Relaxed surfaces of As2P2S7 (P21/c)

Miller indices refer to the conventional cell with roughly a = 11.7 Å, b = 8.2 Å, c = 11.4 Å, beta = 94.4°. A slab's termination, or an adsorbate's site, needn't be the most stable one. Unless it was free, the lattice is the bulk crystal's, which may come from another functional.

A (001) slab (16 As, 16 P and 56 S atoms), relaxed in r2SCAN+rVV10:
88
Lattice="8.308 0 0 0 11.7549 0 0 0 36.1026" pbc="T T F"
S 5.84 10.898 6.861
S 1.971 6.214 7.015
S 8.102 8.585 6.976
P 7.053 10.044 8.088
P 1.142 7.501 8.196
As 3.859 3.804 8.278
S 2.509 8.822 9.049
S 0.105 11.364 8.99
As 5.459 1.893 9.061
S 1.995 3.206 9.378
S 4.638 5.501 9.53
S 6.057 9.134 9.671
S 0.119 6.61 9.778
S 4.026 0.731 10.353
As 1.244 10.059 10.446
S 6.711 3.054 10.543
As 7.711 8.369 11.017
P 2.733 2.213 11.057
P 5.386 4.511 11.196
S 1.334 1.513 12.194
S 3.822 3.568 12.254
S 6.165 5.71 12.509
S 2.124 7.183 12.523
S 4.438 9.376 12.583
S 6.928 11.459 12.557
P 5.596 10.709 13.747
P 3.015 8.37 13.78
As 0.548 4.596 13.896
As 7.189 2.723 14.471
S 4.321 0.382 14.595
S 1.72 9.766 14.6
S 2.302 3.945 15.188
S 8.073 6.266 15.228
S 3.961 7.364 15.325
S 6.483 9.703 15.318
S 0.167 1.478 15.861
S 5.841 3.834 15.913
As 3.059 10.909 16.025
As 4.741 9.062 16.626
P 1.42 2.903 16.74
P 7.131 5.225 16.75
S 2.745 2.144 17.934
S 0.245 4.2 17.926
S 6.248 6.393 18.032
S 2.06 7.918 18.07
S 5.563 0.413 18.168
S 8.063 10.112 18.177
P 1.177 9.087 19.352
P 6.888 11.409 19.363
As 3.567 5.249 19.476
As 5.249 3.403 20.078
S 8.141 1.079 20.241
S 2.467 10.478 20.189
S 1.825 4.609 20.784
S 4.347 6.948 20.778
S 0.235 8.046 20.874
S 6.006 10.367 20.915
S 3.987 2.175 21.507
S 6.588 4.545 21.503
As 1.119 11.588 21.632
As 7.76 9.716 22.206
P 5.293 5.942 22.323
P 2.712 3.602 22.356
S 1.38 2.853 23.545
S 3.87 4.936 23.52
S 6.184 7.129 23.58
S 2.143 8.602 23.593
S 4.486 10.743 23.849
S 6.974 1.044 23.909
P 2.922 9.801 24.907
P 5.575 0.344 25.046
As 0.597 5.943 25.086
S 1.597 11.258 25.56
S 4.282 1.825 25.75
As 7.064 4.252 25.657
S 8.189 7.702 26.325
S 2.251 5.177 26.432
S 3.67 8.811 26.573
S 6.313 11.106 26.725
As 2.849 0.664 27.041
S 8.203 2.948 27.112
S 5.799 5.489 27.054
As 4.449 10.508 27.825
P 7.166 6.811 27.906
P 1.255 4.268 28.015
S 0.206 5.726 29.127
S 6.337 8.097 29.087
S 2.468 3.414 29.242

A (001) slab (16 As, 16 P and 56 S atoms), relaxed in r2SCAN+rVV10 with the first 62 atoms held:
88
Lattice="8.308 0 0 0 11.7549 0 0 0 38.8802" pbc="T T F"
S 8.086 10.095 11.177
P 6.887 11.389 12.345
P 1.181 9.077 12.385
As 3.551 5.247 12.518
As 5.224 3.375 13.056
S 8.124 1.06 13.241
S 2.45 10.469 13.25
S 1.824 4.61 13.85
S 4.37 6.917 13.834
S 0.216 8.034 13.891
S 5.978 10.341 13.875
S 3.97 2.136 14.483
S 6.604 4.482 14.475
As 1.07 11.576 14.669
As 7.705 9.704 15.207
P 5.335 5.874 15.34
P 2.733 3.562 15.38
S 3.932 4.856 16.547
S 1.425 2.796 16.589
S 6.248 7.035 16.607
S 6.883 1.039 16.714
S 2.06 8.555 16.695
S 4.376 10.735 16.755
P 5.575 0.273 17.923
P 2.973 9.716 17.963
As 0.603 5.886 18.096
As 7.238 4.015 18.634
S 4.338 1.699 18.819
S 1.704 11.109 18.828
S 2.33 5.249 19.427
S 8.092 7.556 19.411
S 3.938 8.673 19.469
S 6.484 10.98 19.453
S 0.184 2.776 20.061
S 5.858 5.121 20.052
As 3.084 0.46 20.247
As 4.757 10.344 20.785
P 7.127 6.513 20.918
P 1.421 4.202 20.957
S 0.222 5.495 22.125
S 2.729 3.435 22.167
S 6.214 7.674 22.185
S 5.579 1.678 22.291
S 2.094 9.194 22.273
S 8.086 11.374 22.333
P 6.887 0.912 23.501
P 1.181 10.356 23.54
As 3.551 6.525 23.673
As 5.224 4.654 24.211
S 8.124 2.338 24.397
S 2.45 11.748 24.406
S 1.824 5.888 25.005
S 4.37 8.195 24.989
S 0.216 9.312 25.047
S 5.978 11.619 25.031
S 3.97 3.415 25.639
S 6.604 5.76 25.63
As 1.07 1.099 25.824
As 7.705 10.983 26.362
P 2.733 4.841 26.535
P 5.335 7.152 26.495
S 3.932 6.134 27.703
As 0.308 4.43 6.916
As 7.049 2.532 7.743
S 2.158 3.913 8.058
S 7.766 6.147 8.062
S 0.173 1.451 9.07
S 5.751 3.728 9.119
P 1.42 2.964 9.782
P 7.021 5.245 9.798
S 2.809 2.254 10.907
S 0.281 4.353 10.898
S 6.165 6.491 10.981
S 5.575 0.383 11.14
S 2.11 7.899 11.156
S 1.421 4.092 27.741
S 6.264 8.33 27.725
S 2.011 9.739 27.899
S 4.435 0.122 27.983
S 6.963 2.22 27.973
P 5.574 1.511 29.099
P 2.867 10.984 29.082
S 1.597 0.747 29.761
S 4.327 3.023 29.81
S 6.312 0.562 30.822
S 3.612 10.082 30.818
As 2.895 1.942 31.137
As 4.462 0.045 31.964

A (100) slab (8 As, 8 P and 28 S atoms), relaxed in r2SCAN+rVV10:
44
Lattice="8.308 0 0 0 11.2286 0 0 0 24.4552" pbc="T T F"
S 4.375 2.067 6.906
S 8.087 7.681 6.906
S 6.458 4.645 7.216
S 6.004 10.26 7.216
P 5.42 3.33 8.184
P 7.042 8.944 8.184
As 3.388 0.592 8.311
As 0.766 6.207 8.311
S 1.752 1.906 9.164
S 2.402 7.521 9.164
S 6.554 2.136 9.438
S 4.05 4.449 9.351
S 5.908 7.75 9.438
S 0.104 10.064 9.351
As 5.056 0.642 10.251
As 7.406 6.257 10.251
P 2.768 3.169 10.448
P 1.386 8.784 10.448
S 1.554 4.333 11.41
S 2.6 9.947 11.41
S 3.909 1.963 11.703
S 0.245 7.577 11.703
S 8.063 0.975 12.752
S 4.399 6.589 12.752
S 6.754 4.219 13.045
S 5.708 9.833 13.045
P 5.54 5.382 14.007
P 6.922 10.997 14.007
As 0.902 2.295 14.204
As 3.252 7.909 14.204
S 2.4 0.801 15.017
S 1.754 6.416 15.017
S 4.258 4.103 15.104
S 8.204 9.717 15.104
S 5.906 1.031 15.291
S 6.556 6.646 15.291
As 7.542 2.345 16.144
As 4.92 7.959 16.144
P 2.888 5.222 16.272
P 1.266 10.836 16.272
S 1.85 3.907 17.239
S 2.304 9.521 17.239
S 0.221 0.871 17.549
S 3.933 6.485 17.549

A (110) slab (16 As, 16 P and 56 S atoms), relaxed in r2SCAN+rVV10:
88
Lattice="11.2286 0 0 -1.3384 14.3321 0 0 0 29.9628" pbc="T T F"
S 10.097 2.023 6.738
S 6.084 10.963 7.954
S 7.907 4.138 8.149
P 8.866 2.283 8.179
S 7.356 0.849 8.258
As 7.452 9.238 8.428
S 6.042 7.491 8.576
S 3.814 12.733 9.698
P 5.095 11.297 9.764
As 6.506 4.046 9.904
S 9.599 6.981 9.882
As 6.052 1.513 9.977
S 10.024 2.184 9.973
S 3.901 9.599 10.198
P 5.05 7.846 10.382
S 3.843 6.405 10.845
As 7.876 9.684 10.924
S 6.585 11.53 11.197
S 1.917 1.219 11.322
P -0.489 7.004 11.447
S 0.864 8.564 11.383
S 7.346 0.937 11.728
P 8.836 2.375 11.704
S 7.881 4.226 11.682
S 0.589 5.238 11.687
S 6.535 8.102 11.809
S 0.875 12.199 12.12
As -0.672 13.864 12.178
S 4.287 3.253 12.443
P 3.189 1.719 12.878
S 9.483 7.254 13.142
As 2.181 8.215 13.2
S 4.527 0.126 13.273
S 9.983 2.225 13.263
As 1.91 5.68 13.474
S 9.183 11.265 13.663
P 2.141 12.673 13.691
S 3.531 11.337 13.943
S 1.984 2.021 14.555
S 6.247 5.959 14.592
As 0.749 0.121 14.666
S 0.754 8.93 14.826
S 6.79 13.309 14.778
P -0.616 7.38 14.929
P 7.83 11.536 15.034
S 6.46 9.986 15.137
S 0.423 5.608 15.184
As 7.803 4.463 15.296
S 6.568 2.564 15.408
S 0.966 12.958 15.371
S 3.683 7.579 16.019
P 5.072 6.244 16.272
S 9.259 7.652 16.3
As 5.303 13.236 16.489
S 9.797 2.359 16.7
S 4.025 4.459 16.69
As 5.033 10.702 16.763
S 8.959 11.662 16.821
P 5.363 2.865 17.084
S 4.265 1.331 17.52
As 7.885 5.052 17.784
S 6.339 6.717 17.843
S 1.206 3.648 18.235
S 0.679 10.815 18.154
S 0.67 0.359 18.281
P 10.945 2.209 18.259
S 6.624 13.679 18.276
P 7.702 11.912 18.516
S 6.635 3.365 18.641
S 6.35 10.352 18.58
S 0.629 7.386 18.766
As -0.663 9.232 19.038
S 3.37 12.512 19.118
P 2.164 11.07 19.58
S 3.312 9.317 19.765
S 9.756 2.401 19.99
As 2.5 3.072 19.986
As 2.046 0.538 20.059
S 8.843 11.936 20.081
P 2.118 7.62 20.199
S 3.4 6.183 20.265
S 1.171 11.425 21.387
As -0.239 9.679 21.534
S 1.196 3.735 21.705
S 0.645 0.447 21.814
P 10.914 2.301 21.784
S 1.13 7.954 22.009
S 9.684 2.562 23.225

A (011) slab (16 As, 16 P and 56 S atoms), relaxed in r2SCAN+rVV10 with the first 32 atoms held:
88
Lattice="11.7549 0 0 1.2785 13.9093 0 0 0 27.628" pbc="T T F"
S 11.974 3.114 11.63
As 2.097 8.394 11.772
S 12.613 10.288 11.925
S 5.639 9.528 11.992
S 7.277 13.203 12.136
P 3.956 4.616 12.213
S 5.118 6.178 12.188
S 4.999 2.831 12.338
P 2.284 11.746 12.382
As 3.329 1.287 12.468
S 10.876 6.642 12.634
S 1.518 13.497 12.709
As 3.968 8.962 13.435
As 1.458 2.718 13.488
S 8.423 3.825 13.603
S 2.564 4.68 13.747
S 9.191 10.207 13.881
S 3.332 11.062 14.025
As 10.297 12.169 14.14
As 7.787 5.925 14.193
S 10.237 1.39 14.92
S 0.878 8.245 14.994
P 9.471 3.141 15.246
As 8.426 13.6 15.16
S 6.756 12.056 15.29
S 6.637 8.709 15.44
P 7.799 10.271 15.415
S 4.478 1.684 15.493
S 6.116 5.359 15.636
S 10.897 4.599 15.703
As 9.658 6.493 15.856
S 11.536 11.773 15.998
S 9.637 12.865 6.875
S 9.292 5.351 7.176
As 7.585 0.987 7.508
As 10.445 7.262 7.527
S 11.668 10.56 8.198
S 0.846 3.275 8.336
S 6.862 7.241 8.473
As 8.557 8.738 8.496
P 10.787 12.251 8.498
S 6.603 3.914 8.61
P 7.827 5.41 8.659
S 5.8 10.616 8.843
S 12.11 13.82 8.879
S 6.009 0.414 9.002
As 9.482 1.709 9.107
S 11.602 6.825 9.397
S 3.22 8.693 9.831
P 1.628 3.092 10.088
S 9.522 11.97 10.179
S 2.666 1.311 10.297
S 2.95 4.727 10.347
P 4.618 10.164 10.304
S 8.778 5.264 10.546
P 8.406 13.705 10.639
S 9.141 8.678 10.664
S 3.574 11.958 10.72
P 10.125 6.861 10.869
S 8.452 1.335 11.079
S 3.303 13.552 16.549
P 1.629 8.026 16.759
S 8.181 2.929 16.908
P 3.349 1.182 16.989
S 2.614 6.209 16.964
S 2.977 9.623 17.082
P 7.137 4.723 17.324
S 8.805 10.16 17.281
S 9.089 13.576 17.331
S 2.233 2.917 17.449
P 10.127 11.795 17.54
S 8.535 6.194 17.797
S 11.908 8.062 18.231
As 2.273 13.178 18.521
S 4.468 0.564 18.626
S 11.4 1.067 18.749
S 5.954 4.271 18.786
P 3.928 9.477 18.969
S 5.152 10.973 19.018
P 0.968 2.636 19.13
As 3.197 6.149 19.132
S 4.893 7.646 19.155
S 10.909 11.612 19.292
S 11.841 4.327 19.43
As 1.31 7.625 20.101
As 4.17 13.9 20.12
S 2.463 9.536 20.452
S 2.118 2.022 20.753

A (111) slab (16 As, 16 P and 56 S atoms), relaxed in r2SCAN+rVV10 with the first 44 atoms held:
88
Lattice="13.9679 0 0 3.8656 13.8657 0 0 0 27.9153" pbc="T T F"
P 14.915 6.128 11.498
S 2.62 7.095 11.655
As 14.994 10.274 11.765
As 16.247 12.513 11.828
P 12.875 12.916 11.758
As 11.56 5.729 11.974
P 13.547 2.991 12.131
S 3.963 0.232 12.154
S 11.213 13.817 12.224
S 1.285 4.219 12.343
S 10.691 0.045 12.446
S 12.939 10.958 12.435
S 13.333 7.037 12.517
S 8.004 4.026 12.644
S 9.543 8.601 12.565
As 8.546 11.991 12.645
S 4.573 3.928 12.681
S 6.13 6.877 12.766
S 6.513 10.983 12.765
S 14.122 1.298 12.902
S 11.974 3.849 13.172
P 6.24 4.896 13.422
P 9.661 8.434 14.494
S 3.927 9.481 14.743
S 15.747 12.032 15.013
S 9.771 6.453 15.15
S 9.388 2.347 15.15
S 11.328 9.402 15.235
As 7.355 1.339 15.271
S 7.897 9.304 15.271
S 6.358 4.729 15.35
S 2.569 6.294 15.399
S 2.962 2.372 15.48
S 5.21 13.285 15.469
S 14.616 9.111 15.572
S 8.553 13.379 15.691
P 16.322 10.34 15.784
S 11.938 13.098 15.761
As 4.341 7.601 15.941
As 13.622 0.817 16.087
P 3.026 0.414 16.157
As 0.907 3.056 16.151
S 13.281 6.236 16.261
P 14.954 7.202 16.418
S 14.427 12.083 6.937
P 14.576 11.982 8.842
S 8.886 13.124 9.136
S 2.874 1.82 9.427
S 14.307 5.966 9.519
As 12.313 4.899 9.646
S 14.69 10.015 9.561
S 12.846 12.912 9.643
S 16.26 12.944 9.601
S 6.296 3.069 9.798
S 7.507 9.942 9.763
S 7.92 5.996 9.866
S 5.588 12.745 9.948
S 9.632 3.115 10.04
S 13 2.814 10.145
P 3.422 0.119 10.159
As 9.281 11.244 10.31
P 7.994 4.022 10.521
As 4.613 4.418 10.48
As 5.87 6.673 10.546
S 4.257 9.858 10.612
P 5.919 10.84 10.788
P 9.982 2.491 17.127
S 11.644 3.472 17.303
As 10.031 6.657 17.37
As 11.288 8.913 17.435
P 7.907 9.308 17.394
As 6.62 2.087 17.605
S 16.869 10.517 17.771
P 12.479 13.212 17.756
S 6.269 10.215 17.875
S 10.314 0.585 17.967
S 7.981 7.334 18.049
S 9.605 10.261 18.117
S 8.394 3.388 18.153
S 3.055 0.419 18.272
S 13.609 0.386 18.314
As 3.588 8.432 18.269
S 1.211 3.315 18.355
S 15.562 7.364 18.396
S 13.027 11.51 18.489
S 7.015 0.206 18.779
P 1.326 1.348 19.073
S 1.474 1.247 20.979

A (201) slab (24 As, 24 P and 84 S atoms), relaxed in r2SCAN+rVV10 with the first 82 atoms held:
132
Lattice="8.308 0 0 0 26.5068 0 0 0 32.1223" pbc="T T F"
S 6.248 1.419 11.73
As 1.07 12.319 11.809
S 3.938 4.712 11.896
S 6.883 14.698 11.887
S 2.45 10.528 11.974
P 5.335 26.232 12.023
S 0.184 18.453 12.233
S 1.824 24.296 12.282
S 5.978 10.985 12.419
S 4.338 16.827 12.469
P 1.181 9.048 12.678
S 6.604 24.752 12.728
S 8.092 4.061 12.805
S 2.729 20.582 12.814
As 5.224 22.961 12.893
S 2.094 7.354 12.972
P 5.575 15.302 13.185
S 3.932 0.192 13.532
As 0.603 2.051 13.501
S 4.376 13.621 13.643
As 7.705 11.762 13.674
P 2.733 25.018 13.99
S 6.214 6.459 14.203
As 3.084 17.359 14.282
S 0.216 9.752 14.37
S 1.704 15.568 14.447
S 5.579 19.738 14.361
P 7.127 4.765 14.497
S 3.97 23.493 14.707
S 2.33 2.829 14.756
S 6.484 16.025 14.893
S 8.124 21.867 14.942
S 5.858 3.286 15.201
P 2.973 14.088 15.152
S 4.37 9.101 15.279
S 1.425 25.622 15.288
As 7.238 1.494 15.366
S 2.06 12.394 15.445
P 6.887 20.342 15.658
S 0.222 5.232 16.006
As 3.551 7.091 15.975
As 4.757 16.802 16.148
S 8.086 18.661 16.117
P 1.421 3.551 16.464
S 6.248 11.499 16.677
S 3.938 14.792 16.843
As 1.07 22.399 16.756
S 6.883 24.778 16.834
S 2.45 20.608 16.921
P 5.335 9.805 16.97
S 0.184 2.027 17.18
S 1.824 7.869 17.229
S 4.338 0.4 17.416
S 5.978 21.065 17.366
P 1.181 19.128 17.626
S 6.604 8.326 17.675
S 2.729 4.155 17.762
As 5.224 6.534 17.84
S 8.092 14.141 17.753
S 2.094 17.434 17.919
P 5.575 25.382 18.132
As 0.603 12.131 18.448
S 3.932 10.272 18.479
As 7.705 21.842 18.621
S 4.376 23.701 18.59
P 2.733 8.591 18.937
As 3.084 0.932 19.229
S 6.214 16.539 19.15
S 5.579 3.311 19.308
S 0.216 19.832 19.317
P 7.127 14.845 19.444
S 1.704 25.648 19.395
S 3.97 7.067 19.654
S 2.33 12.909 19.703
S 6.484 26.105 19.84
S 8.124 5.44 19.889
S 5.858 13.366 20.148
P 2.973 24.168 20.099
S 1.425 9.195 20.235
S 4.37 19.181 20.226
As 7.238 11.574 20.314
S 2.06 22.474 20.392
S 6.684 4.566 6.758
S 4.147 6.638 7.487
S 7.942 20.386 7.839
P 5.466 5.136 8.119
As 0.543 18.483 8.585
S 4.349 3.435 8.715
S 6.167 22.866 9.202
As 2.971 7.163 9.325
S 5.598 9.686 9.369
P 7.063 21.2 9.549
S 1.642 5.363 9.583
S 6.42 5.93 9.797
S 2.298 19.189 9.785
S 8.133 11.787 10.01
P 2.968 3.895 10.243
S 5.819 19.72 10.318
S 4.38 25.524 10.329
As 7.179 17.935 10.5
S 2.074 2.225 10.646
P 6.876 10.256 10.694
S 0.236 21.651 10.991
As 3.547 23.544 11.027
As 4.749 6.678 11.109
S 8.072 8.579 11.177
P 1.427 19.982 11.517
P 6.881 3.911 20.606
S 0.236 15.314 20.946
As 3.559 17.216 21.013
As 4.761 0.349 21.095
S 8.072 2.243 21.131
P 1.432 13.637 21.429
S 6.234 21.668 21.476
As 1.129 5.958 21.622
S 2.489 4.173 21.804
S 3.928 24.876 21.793
P 5.34 19.998 21.879
S 0.175 12.106 22.112
S 6.01 4.705 22.337
S 1.888 17.964 22.326
S 6.666 18.53 22.539
P 1.245 2.693 22.574
S 2.71 14.207 22.753
As 5.337 16.73 22.797
S 2.141 1.027 22.92
S 3.959 20.458 23.407
As 7.765 5.411 23.537
P 2.842 18.757 24.003
S 0.366 3.508 24.283
S 4.161 17.256 24.635
S 1.624 19.327 25.364

A (101) slab (16 As, 16 P and 56 S atoms), relaxed in r2SCAN+rVV10 with the first 56 atoms held:
88
Lattice="8.308 0 0 0 17.1556 0 0 0 32.3065" pbc="T T F"
S 1.425 12.965 11.713
S 2.45 7.693 11.83
S 2.094 4.366 11.871
P 1.181 6.072 12.078
As 1.07 9.456 12.189
S 2.33 16.674 12.274
S 5.978 8.002 12.389
As 7.238 15.22 12.474
P 7.127 1.448 12.584
S 6.214 3.154 12.792
S 5.858 16.983 12.832
S 6.883 11.711 12.95
As 7.705 8.384 13.814
S 0.216 6.259 13.901
S 4.338 13.581 14.121
P 1.421 16.873 14.118
S 0.222 1.459 14.164
S 4.376 10.173 14.321
P 5.575 11.915 14.367
S 0.184 15.207 14.364
S 4.37 5.373 14.584
As 3.551 3.249 14.67
S 2.729 17.077 15.535
S 2.06 8.479 15.693
S 1.704 11.805 15.652
P 2.973 10.185 15.9
As 3.084 13.568 16.011
S 1.824 3.631 16.096
S 6.484 12.114 16.211
As 5.224 2.177 16.296
P 5.335 5.56 16.406
S 6.248 7.267 16.614
S 6.604 3.94 16.654
S 5.579 15.824 16.772
As 4.757 12.497 17.636
S 3.938 10.372 17.723
S 8.124 0.538 17.942
P 2.733 3.83 17.94
S 3.932 5.572 17.986
S 8.086 14.286 18.143
S 3.97 2.164 18.186
P 6.887 16.028 18.189
S 8.092 9.486 18.406
As 0.603 7.361 18.492
S 1.425 4.034 19.356
S 2.094 12.591 19.515
S 2.45 15.918 19.474
P 1.181 14.298 19.722
As 1.07 0.525 19.833
S 2.33 7.744 19.918
S 5.978 16.227 20.032
As 7.238 6.29 20.118
P 7.127 9.673 20.228
S 6.214 11.379 20.436
S 5.858 8.053 20.476
S 6.883 2.781 20.594
S 4.658 13.986 6.937
As 3.762 11.946 7.194
S 1.951 12.343 8.448
P 5.463 14.389 8.82
S 6.322 16.112 8.906
As 5.387 10.984 8.99
S 5.57 7.585 9.119
S 6.711 12.797 9.282
S 8.141 9.44 10.297
P 2.761 12.701 10.345
S 3.926 14.466 10.271
S 8.062 6.036 10.507
P 6.874 7.768 10.532
S 3.985 11.055 10.741
S 8.077 1.252 10.756
As 0.608 16.308 10.854
As 7.7 16.592 21.452
S 4.323 4.69 21.565
S 0.231 14.493 21.55
P 1.434 7.978 21.774
S 0.245 9.709 21.8
S 4.382 1.279 22.035
P 5.547 3.044 21.962
S 0.167 6.306 22.009
S 1.597 2.948 23.025
S 2.738 8.161 23.187
As 2.921 4.762 23.316
S 1.986 16.789 23.4
P 2.845 1.357 23.486
S 6.357 3.402 23.859
As 4.546 3.799 25.113
S 3.65 1.759 25.369

A (20-1) slab (24 As, 24 P and 84 S atoms), relaxed in r2SCAN+rVV10 with the first 94 atoms held:
132
Lattice="8.308 0 0 0 24.1327 0 0 0 34.1466" pbc="T T F"
As 7.705 19.042 11.496
S 2.45 21.143 11.457
S 5.978 20.516 11.577
S 1.824 8.529 11.702
S 6.604 7.903 11.822
As 3.551 10.003 11.783
P 6.887 22.33 11.962
S 3.938 14.709 12.167
S 5.579 23.74 12.21
S 6.214 11.818 12.278
S 0.184 2.088 12.374
P 2.973 16.499 12.557
As 7.238 3.88 12.975
S 3.932 6.129 12.958
S 4.376 18.004 13.038
As 1.07 20.253 13.021
P 5.335 7.633 13.439
S 8.124 22.045 13.622
S 2.094 12.315 13.717
S 2.729 0.393 13.786
S 4.37 9.423 13.829
P 1.421 1.802 14.034
As 4.757 14.129 14.213
S 1.704 16.23 14.174
S 6.484 15.603 14.294
S 2.33 3.616 14.419
S 5.858 2.99 14.539
As 0.603 5.09 14.5
P 5.575 17.417 14.679
S 0.216 9.796 14.884
S 6.883 18.827 14.926
S 6.248 6.905 14.995
S 3.97 21.307 15.091
P 1.181 11.586 15.274
S 0.222 1.216 15.674
As 3.084 15.34 15.737
As 5.224 23.099 15.692
S 8.086 13.091 15.755
P 7.127 2.72 16.156
S 4.338 17.132 16.339
S 2.06 7.402 16.434
S 8.092 4.51 16.546
S 1.425 19.612 16.503
P 2.733 21.022 16.751
As 7.705 9.216 16.93
S 2.45 11.317 16.891
S 5.978 10.69 17.01
S 1.824 22.836 17.136
As 3.551 0.177 17.217
S 6.604 22.209 17.256
P 6.887 12.504 17.396
S 3.938 4.883 17.601
S 5.579 13.914 17.643
S 6.214 1.991 17.712
S 0.184 16.394 17.808
P 2.973 6.673 17.991
As 7.238 18.186 18.409
S 3.932 20.435 18.391
S 4.376 8.178 18.472
As 1.07 10.427 18.454
P 5.335 21.94 18.872
S 8.124 12.219 19.056
S 2.094 2.489 19.151
S 2.729 14.699 19.22
S 4.37 23.73 19.263
P 1.421 16.109 19.468
As 4.757 4.303 19.646
S 1.704 6.404 19.608
S 6.484 5.777 19.727
S 2.33 17.923 19.853
As 0.603 19.397 19.934
S 5.858 17.296 19.973
P 5.575 7.591 20.113
S 0.216 24.103 20.317
S 6.883 9.001 20.36
S 6.248 21.211 20.429
S 3.97 11.481 20.524
P 1.181 1.76 20.708
As 5.224 13.273 21.126
S 0.222 15.522 21.108
S 8.086 3.264 21.189
As 3.084 5.514 21.171
P 7.127 17.027 21.589
S 4.338 7.306 21.773
S 1.425 9.786 21.937
S 2.06 21.708 21.868
S 8.092 18.817 21.98
P 2.733 11.196 22.185
S 2.45 1.491 22.325
S 5.978 0.864 22.444
As 7.705 23.523 22.363
S 1.824 13.01 22.57
S 6.604 12.383 22.69
As 3.551 14.484 22.651
S 0.216 12.079 6.948
As 7.138 13.73 7.559
S 2.861 10.576 8.337
S 2.153 22.072 8.257
P 1.482 11.897 8.601
S 2.235 13.816 8.948
S 5.813 12.775 9.101
As 0.4 15.099 9.118
S 0.241 19.613 9.48
S 3.966 7.015 9.657
P 1.212 21.446 9.802
As 5.22 8.778 10.267
S 0.343 11.268 10.266
S 8.07 22.908 10.304
P 7.087 12.61 10.741
S 1.447 5.282 11.033
S 2.073 17.212 10.985
S 7.858 14.51 11.11
P 2.725 6.7 11.312
P 6.879 2.694 22.835
S 3.704 19.017 23.036
S 5.601 4.111 23.114
S 6.227 16.314 23.161
P 2.933 20.916 23.405
S 3.916 10.618 23.843
As 1.066 0.615 23.88
S 4.497 22.258 23.88
P 5.366 12.08 24.345
S 8.12 2.379 24.49
S 4.395 13.913 24.667
As 4.554 18.427 25.028
S 1.659 20.751 25.046
S 6.389 19.71 25.199
P 5.636 21.63 25.546
S 7.015 22.95 25.809
S 6.307 11.454 25.889
As 2.984 19.796 26.588
S 4.37 21.447 27.199
